Relaxed structures: Fm-3m SrO(100) on Fm-3m SrSe(100)

8 cells of SrO(100) on 5 of SrSe(100), with [010] along [01-3]; the film is strained by −4.0% and −4.0% in the plane and +2.3% along its normal. The learned potential PET-MAD placed the film on the substrate, for up to three pairs of terminations. DFT then relaxed up to 6 Å on each side of the interface, with the rest of the substrate held and the rest of the film rigid, and the same atoms of each slab alone.

The interface (56 O, 30 Se and 86 Sr atoms), relaxed in r2SCAN+rVV10:
172
Lattice="4.4203 8.8405 0 -8.8405 4.4203 0 0 0 48" pbc="T T F"
Se 0.001 0.004 6.652
Sr -2.209 2.214 6.734
Se -4.42 4.425 6.652
Se 0.001 4.425 6.652
Sr -6.629 6.634 6.734
Sr -2.209 6.634 6.734
Sr 2.212 6.634 6.734
Se -4.42 8.845 6.652
Se 0.001 8.845 6.652
Sr -2.209 11.054 6.734
Se -2.21 2.214 9.797
Sr -8.835 4.425 9.772
Sr -4.415 4.425 9.772
Sr 0.005 4.425 9.772
Se -6.63 6.634 9.797
Se -2.21 6.634 9.797
Se 2.211 6.634 9.797
Sr -4.415 8.845 9.772
Sr 0.005 8.845 9.772
Se -2.21 11.054 9.797
Se 0 0 12.908
Sr -2.21 2.21 12.908
Se -4.42 4.42 12.908
Se 0 4.42 12.908
Sr -6.63 6.63 12.908
Sr -2.21 6.63 12.908
Sr 2.21 6.63 12.908
Se -4.42 8.841 12.908
Se 0 8.841 12.908
Sr -2.21 11.051 12.908
Sr 0 0 16.033
Se -2.21 2.21 16.033
Sr -4.42 4.42 16.033
Sr 0 4.42 16.033
Se -6.63 6.63 16.033
Se -2.21 6.63 16.033
Se 2.21 6.63 16.033
Sr -4.42 8.841 16.033
Sr 0 8.841 16.033
Se -2.21 11.051 16.033
Sr -2.253 2.219 19.142
Se 0.008 4.425 19.115
Se -4.434 8.829 19.116
Se 4.417 8.838 19.121
Sr -2.174 11.036 19.141
Se -4.433 4.429 19.195
Sr -6.627 6.602 19.159
Sr -2.213 6.627 19.188
Sr 2.202 6.653 19.158
Se 0.007 8.826 19.195
Sr -0.042 4.485 22.092
Sr -4.385 8.765 22.095
Sr 4.414 8.835 22.12
Se -2.149 2.27 22.222
Se -2.285 10.981 22.217
Se -6.707 6.641 22.361
Se -2.215 6.624 22.384
Se 2.277 6.609 22.36
Sr -4.551 4.309 22.489
Sr 0.114 8.941 22.487
O -4.887 3.956 24.957
O 0.426 9.289 24.956
Sr -2.717 2.702 25.359
Sr -1.747 10.543 25.354
Sr -7.152 5.029 25.502
Sr -3.83 6.148 25.525
Sr -0.64 7.097 25.519
Sr 2.688 8.215 25.497
O -0.552 1.569 25.673
Sr 0.583 3.803 25.676
O -1.645 4.872 25.699
O -2.826 8.374 25.692
Sr -5.055 9.441 25.672
O -3.912 11.674 25.67
O 1.555 6.046 25.837
O -6.025 7.199 25.842
O -2.824 2.713 28.106
O -1.643 10.53 28.105
Sr -0.579 1.621 28.159
O 0.525 3.825 28.223
Sr -4.976 3.867 28.203
Sr -1.679 4.938 28.171
O -7.162 4.954 28.166
O -3.867 6.049 28.171
Sr 1.608 6.071 28.245
Sr -6.077 7.174 28.247
O -0.602 7.196 28.171
Sr -2.789 8.308 28.169
O 2.695 8.289 28.166
O -4.994 9.419 28.221
Sr 0.508 9.375 28.199
Sr -3.889 11.622 28.157
O -0.577 1.649 30.818
Sr -2.787 2.754 30.818
O -4.997 3.859 30.818
Sr 0.528 3.859 30.818
Sr -7.207 4.964 30.818
O -1.682 4.964 30.818
Sr -3.892 6.069 30.818
O 1.633 6.069 30.818
O -6.102 7.174 30.818
Sr -0.577 7.174 30.818
O -2.787 8.279 30.818
Sr 2.738 8.279 30.818
Sr -4.997 9.385 30.818
O 0.528 9.384 30.818
Sr -1.682 10.489 30.818
O -3.892 11.595 30.818
Sr -0.577 1.649 33.453
O -2.787 2.754 33.453
Sr -4.997 3.859 33.453
O 0.528 3.859 33.453
O -7.207 4.964 33.453
Sr -1.682 4.964 33.453
O -3.892 6.069 33.453
Sr 1.633 6.069 33.453
Sr -6.102 7.174 33.453
O -0.577 7.174 33.453
Sr -2.787 8.279 33.453
O 2.738 8.279 33.453
O -4.997 9.385 33.453
Sr 0.528 9.384 33.453
O -1.682 10.489 33.453
Sr -3.892 11.595 33.453
O -0.577 1.649 36.087
Sr -2.787 2.754 36.087
O -4.997 3.859 36.087
Sr 0.528 3.859 36.087
Sr -7.207 4.964 36.087
O -1.682 4.964 36.087
Sr -3.892 6.069 36.087
O 1.633 6.069 36.087
O -6.102 7.174 36.087
Sr -0.577 7.174 36.087
O -2.787 8.279 36.087
Sr 2.738 8.279 36.087
Sr -4.997 9.385 36.087
O 0.528 9.384 36.087
Sr -1.682 10.489 36.087
O -3.892 11.595 36.087
Sr -0.577 1.649 38.722
O -2.787 2.755 38.713
Sr -4.998 3.859 38.722
O 0.528 3.86 38.713
O -7.208 4.965 38.713
Sr -1.683 4.964 38.722
O -3.893 6.07 38.713
Sr 1.633 6.069 38.722
Sr -6.103 7.175 38.722
O -0.577 7.175 38.713
Sr -2.788 8.28 38.722
O 2.738 8.28 38.713
O -4.997 9.386 38.713
Sr 0.528 9.385 38.722
O -1.682 10.491 38.713
Sr -3.893 11.595 38.722
O -0.577 1.646 41.248
O -4.998 3.856 41.248
O -1.682 4.961 41.248
O 1.633 6.066 41.248
O -6.103 7.171 41.248
O -2.787 8.276 41.248
O 0.528 9.381 41.248
O -3.892 11.591 41.248
Sr -2.787 2.752 41.346
Sr 0.528 3.857 41.346
Sr -7.207 4.963 41.346
Sr -3.892 6.068 41.346
Sr -0.577 7.173 41.346
Sr 2.738 8.278 41.346
Sr -4.997 9.383 41.346
Sr -1.682 10.488 41.346

The strained slab of Fm-3m SrO(100) alone (56 O and 56 Sr atoms), relaxed in r2SCAN+rVV10:
112
Lattice="4.4203 8.8405 0 -8.8405 4.4203 0 0 0 28.8" pbc="T T F"
Sr -2.79 2.752 6.532
Sr 0.525 3.857 6.534
Sr -7.21 4.962 6.531
Sr -3.895 6.067 6.533
Sr -0.58 7.172 6.532
Sr 2.735 8.277 6.532
Sr -5 9.382 6.532
Sr -1.685 10.487 6.532
O -0.58 1.646 6.605
O -5 3.857 6.605
O -1.685 4.962 6.605
O 1.631 6.067 6.605
O -6.105 7.172 6.605
O -2.79 8.277 6.605
O 0.525 9.382 6.605
O -3.895 11.592 6.605
Sr -0.58 1.647 9.143
O -2.79 2.752 9.114
Sr -5 3.857 9.143
O 0.525 3.858 9.114
O -7.21 4.963 9.114
Sr -1.685 4.963 9.144
O -3.895 6.068 9.114
Sr 1.63 6.068 9.143
Sr -6.105 7.173 9.143
O -0.58 7.173 9.114
Sr -2.79 8.278 9.143
O 2.735 8.278 9.114
O -5 9.383 9.113
Sr 0.525 9.383 9.143
O -1.685 10.488 9.114
Sr -3.895 11.593 9.143
O -0.579 1.648 11.767
Sr -2.789 2.753 11.767
O -4.999 3.858 11.767
Sr 0.526 3.858 11.767
Sr -7.21 4.963 11.767
O -1.684 4.963 11.767
Sr -3.894 6.068 11.767
O 1.631 6.068 11.767
O -6.105 7.173 11.767
Sr -0.579 7.173 11.767
O -2.789 8.278 11.767
Sr 2.736 8.278 11.767
Sr -4.999 9.383 11.767
O 0.526 9.383 11.767
Sr -1.684 10.488 11.767
O -3.894 11.593 11.767
Sr -0.579 1.648 14.402
O -2.789 2.753 14.402
Sr -4.999 3.858 14.402
O 0.526 3.858 14.402
O -7.21 4.963 14.402
Sr -1.684 4.963 14.402
O -3.894 6.068 14.402
Sr 1.631 6.068 14.402
Sr -6.105 7.173 14.402
O -0.579 7.173 14.402
Sr -2.789 8.278 14.402
O 2.736 8.278 14.402
O -4.999 9.383 14.402
Sr 0.526 9.383 14.402
O -1.684 10.488 14.402
Sr -3.894 11.593 14.402
O -0.579 1.648 17.036
Sr -2.789 2.753 17.036
O -4.999 3.858 17.036
Sr 0.526 3.858 17.036
Sr -7.21 4.963 17.036
O -1.684 4.963 17.036
Sr -3.894 6.068 17.036
O 1.631 6.068 17.036
O -6.105 7.173 17.036
Sr -0.579 7.173 17.036
O -2.789 8.278 17.036
Sr 2.736 8.278 17.036
Sr -4.999 9.383 17.036
O 0.526 9.383 17.036
Sr -1.684 10.488 17.036
O -3.894 11.593 17.036
Sr -0.58 1.648 19.671
O -2.79 2.754 19.662
Sr -5 3.858 19.671
O 0.525 3.859 19.662
O -7.21 4.964 19.662
Sr -1.685 4.963 19.671
O -3.895 6.069 19.662
Sr 1.63 6.068 19.671
Sr -6.105 7.173 19.671
O -0.58 7.174 19.662
Sr -2.79 8.278 19.671
O 2.736 8.279 19.662
O -5 9.384 19.662
Sr 0.525 9.383 19.671
O -1.685 10.489 19.662
Sr -3.895 11.594 19.671
O -0.58 1.645 22.197
O -5 3.855 22.197
O -1.685 4.96 22.197
O 1.63 6.065 22.197
O -6.105 7.17 22.197
O -2.79 8.275 22.197
O 0.525 9.38 22.197
O -3.895 11.59 22.197
Sr -2.79 2.751 22.295
Sr 0.526 3.856 22.295
Sr -7.21 4.961 22.295
Sr -3.895 6.066 22.295
Sr -0.579 7.171 22.295
Sr 2.736 8.277 22.295
Sr -5 9.382 22.295
Sr -1.685 10.487 22.295
